Relaxed structures: Cmcm ZrSi2(001) on P-3m1 SrMg2Bi2(10-11)

3 cells of ZrSi2(001) on 2 of SrMg2Bi2(10-11), with [3-10] along [2-1-1-3]; the film is strained by +4.8% and +0.2% in the plane and −1.4% along its normal. The learned potential PET-MAD placed the film on the substrate, for up to three pairs of terminations. DFT then relaxed up to 6 Å on each side of the interface, with the rest of the substrate held and the rest of the film rigid, and the same atoms of each slab alone.

The interface (24 Bi, 24 Mg, 42 Si, 12 Sr and 21 Zr atoms), relaxed in r2SCAN+rVV10:
123
Lattice="2.3979 8.9598 0 -9.5916 0 0 0 0 46.08" pbc="T T F"
Mg -7.2 4.413 6.576
Mg -2.404 4.413 6.576
Bi -4.802 5.909 6.866
Bi -0.006 5.909 6.866
Sr -7.197 8.332 7.299
Sr -2.402 8.332 7.299
Bi -7.198 1.738 7.461
Bi -2.402 1.738 7.461
Mg -4.8 3.174 8.344
Mg -0.004 3.174 8.344
Mg -4.795 6.266 9.799
Mg 0.001 6.266 9.799
Bi -7.195 7.78 10.637
Bi -2.399 7.78 10.637
Sr -7.194 1.259 10.938
Sr -2.398 1.259 10.938
Bi -4.796 3.685 11.231
Bi 0 3.685 11.231
Mg -7.194 5.178 12.012
Mg -2.398 5.178 12.012
Mg -7.194 8.225 13.543
Mg -2.398 8.225 13.543
Bi -7.194 0.758 14.324
Bi -2.398 0.758 14.324
Sr -4.796 3.184 14.618
Sr 0 3.184 14.618
Bi -7.194 5.61 14.911
Bi -2.398 5.61 14.911
Mg -4.796 7.103 15.692
Mg 0 7.103 15.692
Mg -7.194 1.19 17.223
Mg -2.398 1.19 17.223
Bi -4.796 2.683 18.005
Bi 0 2.683 18.005
Sr -7.194 5.109 18.298
Sr -2.398 5.109 18.298
Bi -4.796 7.535 18.591
Bi 0 7.535 18.591
Mg -4.796 0.069 19.372
Mg 0 0.069 19.372
Mg -4.796 3.115 20.903
Mg 0 3.115 20.903
Bi -7.194 4.608 21.685
Bi -2.398 4.608 21.685
Sr -4.798 6.985 21.998
Sr -0.016 7.024 22.008
Bi 0.034 0.474 22.223
Bi -4.84 0.445 22.294
Mg -2.426 1.908 22.825
Mg -7.167 2.003 23.043
Mg -7.35 5.057 24.608
Mg -2.339 5.066 24.57
Bi -4.855 6.341 25.444
Sr -7.097 8.926 25.502
Bi -2.353 2.282 25.613
Bi -0.009 6.657 25.569
Bi -7.415 2.445 25.99
Sr -2.572 8.834 25.969
Mg -4.768 3.588 26.153
Mg -0.348 4.102 27.025
Si -0.102 1.826 28.513
Si -2.625 5.038 28.457
Si -5.07 8.057 28.465
Zr -2.978 2.225 28.613
Zr -5.449 5.336 28.647
Si -5.889 2.487 28.653
Si 1.313 5.417 28.765
Zr 1.713 8.151 28.787
Si -1.135 8.464 28.789
Zr -0.558 4.04 30.304
Zr -2.999 7.096 30.317
Si -4.792 0.919 30.387
Zr -7.732 1.101 30.382
Si -7.181 3.894 30.353
Si -3.652 4.178 30.388
Si -0.047 6.838 30.368
Si -6.023 7.209 30.448
Si -1.27 1.186 30.456
Si 0.025 2.122 32.214
Zr -3.089 2.215 32.249
Si -5.994 2.405 32.216
Si -2.396 5.098 32.191
Zr -5.47 5.192 32.228
Si 1.177 5.37 32.23
Si -4.761 8.107 32.224
Zr 1.698 8.168 32.234
Si -1.234 8.378 32.226
Si -4.838 0.908 34.027
Zr -7.747 1.104 34.028
Si -1.263 1.194 34.028
Si -7.236 3.895 34.027
Zr -0.553 4.09 34.028
Si -3.661 4.181 34.028
Si -0.043 6.881 34.027
Zr -2.951 7.077 34.028
Si -6.059 7.167 34.028
Si 0.039 2.134 35.843
Zr -3.099 2.194 35.809
Si -6.012 2.383 35.799
Si -2.359 5.12 35.843
Zr -5.497 5.181 35.809
Si 1.181 5.369 35.799
Si -4.756 8.107 35.843
Zr 1.697 8.167 35.809
Si -1.216 8.356 35.799
Si -1.249 1.209 37.614
Si -3.647 4.196 37.614
Si -6.044 7.182 37.614
Si -4.839 0.902 37.662
Zr -7.781 1.088 37.718
Si -7.237 3.889 37.662
Zr -0.587 4.074 37.718
Si -0.043 6.876 37.662
Zr -2.985 7.061 37.718
Zr -3.073 2.228 39.341
Si -5.915 2.465 39.261
Zr -5.471 5.214 39.341
Si 1.279 5.452 39.261
Zr 1.723 8.201 39.341
Si -1.119 8.439 39.261
Si -0.262 1.963 39.602
Si -2.66 4.95 39.602
Si -5.058 7.936 39.602

The strained slab of Cmcm ZrSi2(001) alone (42 Si and 21 Zr atoms), relaxed in r2SCAN+rVV10:
63
Lattice="2.3979 8.9598 0 -9.5916 0 0 0 0 25.6" pbc="T T F"
Si -0.252 1.943 7.253
Si -2.65 4.93 7.253
Si -5.048 7.916 7.253
Zr -3.054 2.202 7.468
Si -5.922 2.421 7.501
Zr -5.452 5.189 7.468
Si 1.272 5.408 7.501
Zr 1.742 8.175 7.468
Si -1.126 8.395 7.501
Si -4.823 0.878 9.126
Zr -7.794 1.058 9.102
Si -7.221 3.864 9.126
Zr -0.6 4.044 9.102
Si -0.028 6.851 9.126
Zr -2.998 7.031 9.102
Si -1.274 1.161 9.212
Si -3.672 4.147 9.212
Si -6.07 7.134 9.212
Si 0.005 2.099 10.98
Zr -3.096 2.175 11.015
Si -6.019 2.358 10.989
Si -2.392 5.085 10.98
Zr -5.494 5.162 11.015
Si 1.175 5.345 10.989
Si -4.79 8.072 10.98
Zr 1.7 8.149 11.015
Si -1.223 8.331 10.989
Si -4.851 0.88 12.8
Zr -7.76 1.075 12.801
Si -1.276 1.166 12.802
Si -7.249 3.866 12.8
Zr -0.566 4.062 12.801
Si -3.674 4.152 12.802
Si -0.055 6.853 12.8
Zr -2.964 7.048 12.801
Si -6.071 7.139 12.802
Si 0.027 2.105 14.617
Zr -3.111 2.166 14.582
Si -6.025 2.354 14.572
Si -2.371 5.092 14.617
Zr -5.51 5.152 14.582
Si 1.169 5.341 14.572
Si -4.769 8.078 14.617
Zr 1.684 8.139 14.582
Si -1.229 8.327 14.572
Si -4.851 0.874 16.436
Si -1.261 1.181 16.387
Si -7.25 3.86 16.436
Si -3.659 4.167 16.387
Si -0.056 6.847 16.436
Si -6.057 7.154 16.387
Zr -7.793 1.059 16.492
Zr -0.6 4.046 16.492
Zr -2.998 7.032 16.492
Si -5.928 2.437 18.034
Si 1.266 5.424 18.034
Si -1.132 8.41 18.034
Zr -3.086 2.199 18.115
Zr -5.484 5.186 18.115
Zr 1.71 8.172 18.115
Si -0.275 1.935 18.375
Si -2.673 4.921 18.375
Si -5.071 7.908 18.375
